Relaxed surfaces of Pd2PtP (Pnma)

Miller indices refer to the conventional cell with roughly a = 5.8 Å, b = 7.7 Å, c = 5.4 Å. A slab's termination, or an adsorbate's site, needn't be the most stable one. Unless it was free, the lattice is the bulk crystal's, which may come from another functional.

A (011) slab (8 P, 16 Pd and 8 Pt atoms), relaxed in RPBE:
32
Lattice="5.8408 0 0 0 9.5021 0 0 0 22.2432" pbc="T T F"
P 2.199 0.037 7.492
Pd 1.102 2.225 7.46
P 0.721 4.788 7.492
Pd 1.818 6.976 7.46
Pd 3.9 1.629 8.003
Pd 4.862 6.38 8.003
Pt 2.836 4.438 8.344
Pt 0.085 9.189 8.344
Pt 5.661 3.701 9.382
Pt 3.1 8.452 9.382
P 3.536 3.016 10.02
P 5.225 7.767 10.02
Pd 1.822 1.428 10.095
Pd 1.099 6.179 10.095
Pd 4.836 1.047 10.685
Pd 3.925 5.798 10.685
Pd 1.915 3.818 11.558
Pd 1.005 8.569 11.558
Pd 4.742 3.437 12.148
Pd 4.019 8.188 12.148
P 0.615 1.849 12.223
P 2.305 6.6 12.223
Pt 2.741 1.164 12.861
Pt 0.18 5.915 12.861
Pt 5.756 0.428 13.899
Pt 3.005 5.179 13.899
Pd 0.979 3.237 14.24
Pd 1.941 7.988 14.24
P 3.642 0.078 14.751
Pd 4.022 2.64 14.783
P 5.12 4.829 14.751
Pd 4.739 7.391 14.783

A (011) slab with H added as an adsorbate (1 H, 8 P, 16 Pd and 8 Pt atoms), relaxed in RPBE with the first 18 atoms held:
33
Lattice="5.8408 0 0 0 9.5021 0 0 0 22.2432" pbc="T T F"
P 2.199 0.037 6.242
Pd 1.102 2.225 6.21
P 0.721 4.788 6.242
Pd 1.818 6.976 6.21
Pd 3.9 1.629 6.753
Pd 4.862 6.38 6.753
Pt 2.836 4.438 7.094
Pt 0.085 9.189 7.094
Pt 5.661 3.701 8.132
Pt 3.1 8.452 8.132
Pd 1.822 1.428 8.845
P 3.536 3.016 8.77
Pd 1.099 6.179 8.845
P 5.225 7.767 8.77
Pd 4.836 1.047 9.435
Pd 3.925 5.798 9.435
Pd 1.915 3.818 10.308
Pd 1.005 8.569 10.308
Pd 4.756 3.436 10.899
Pd 4.016 8.186 10.889
P 0.614 1.831 10.963
P 2.316 6.583 11
Pt 2.734 1.131 11.607
Pt 0.18 5.911 11.608
Pt 5.72 0.436 12.649
Pt 3.02 5.166 12.706
Pd 0.951 3.203 13.022
Pd 1.919 8.002 12.992
P 3.624 0.07 13.518
P 5.175 4.868 13.526
Pd 4.727 7.392 13.533
Pd 3.987 2.643 13.574
H 2.559 3.749 13.83

A (011) slab with H added as an adsorbate (1 H, 8 P, 16 Pd and 8 Pt atoms), relaxed in RPBE with the first 18 atoms held:
33
Lattice="5.8408 0 0 0 9.5021 0 0 0 22.2432" pbc="T T F"
P 2.199 0.037 6.242
Pd 1.102 2.225 6.21
P 0.721 4.788 6.242
Pd 1.818 6.976 6.21
Pd 3.9 1.629 6.753
Pd 4.862 6.38 6.753
Pt 2.836 4.438 7.094
Pt 0.085 9.189 7.094
Pt 5.661 3.701 8.132
Pt 3.1 8.452 8.132
Pd 1.822 1.428 8.845
P 3.536 3.016 8.77
Pd 1.099 6.179 8.845
P 5.225 7.767 8.77
Pd 4.836 1.047 9.435
Pd 3.925 5.798 9.435
Pd 1.915 3.818 10.308
Pd 1.005 8.569 10.308
P 0.637 1.824 10.938
Pd 4.766 3.422 10.876
Pd 4.024 8.194 10.92
P 2.297 6.595 10.965
Pt 2.765 1.192 11.613
Pt 0.181 5.876 11.608
Pt 3.061 5.163 12.605
Pt 5.784 0.465 12.707
Pd 1.032 3.271 13.035
Pd 1.906 7.917 12.989
P 3.609 9.48 13.428
Pd 4.781 7.383 13.544
Pd 4.124 2.675 13.552
P 5.148 4.882 13.555
H 0.11 1.841 13.801

A (011) slab with H added as an adsorbate (1 H, 8 P, 16 Pd and 8 Pt atoms), relaxed in RPBE with the first 18 atoms held:
33
Lattice="5.8408 0 0 0 9.5021 0 0 0 22.2432" pbc="T T F"
P 2.199 0.037 6.242
Pd 1.102 2.225 6.21
P 0.721 4.788 6.242
Pd 1.818 6.976 6.21
Pd 3.9 1.629 6.753
Pd 4.862 6.38 6.753
Pt 2.836 4.438 7.094
Pt 0.085 9.189 7.094
Pt 5.661 3.701 8.132
Pt 3.1 8.452 8.132
Pd 1.822 1.428 8.845
P 3.536 3.016 8.77
Pd 1.099 6.179 8.845
P 5.225 7.767 8.77
Pd 4.836 1.047 9.435
Pd 3.925 5.798 9.435
Pd 1.915 3.818 10.308
Pd 1.005 8.569 10.308
P 0.634 1.845 10.932
Pd 4.768 3.44 10.872
Pd 4.007 8.171 10.871
P 2.287 6.567 11.001
Pt 2.762 1.15 11.563
Pt 0.205 5.895 11.787
Pt 5.763 0.479 12.622
Pt 3.153 5.197 12.655
Pd 1.105 3.187 12.991
Pd 1.915 8.039 12.998
P 3.632 0.141 13.493
Pd 4.028 2.606 13.535
Pd 4.696 7.558 13.523
P 5.21 4.66 13.609
H 5.542 5.293 14.857
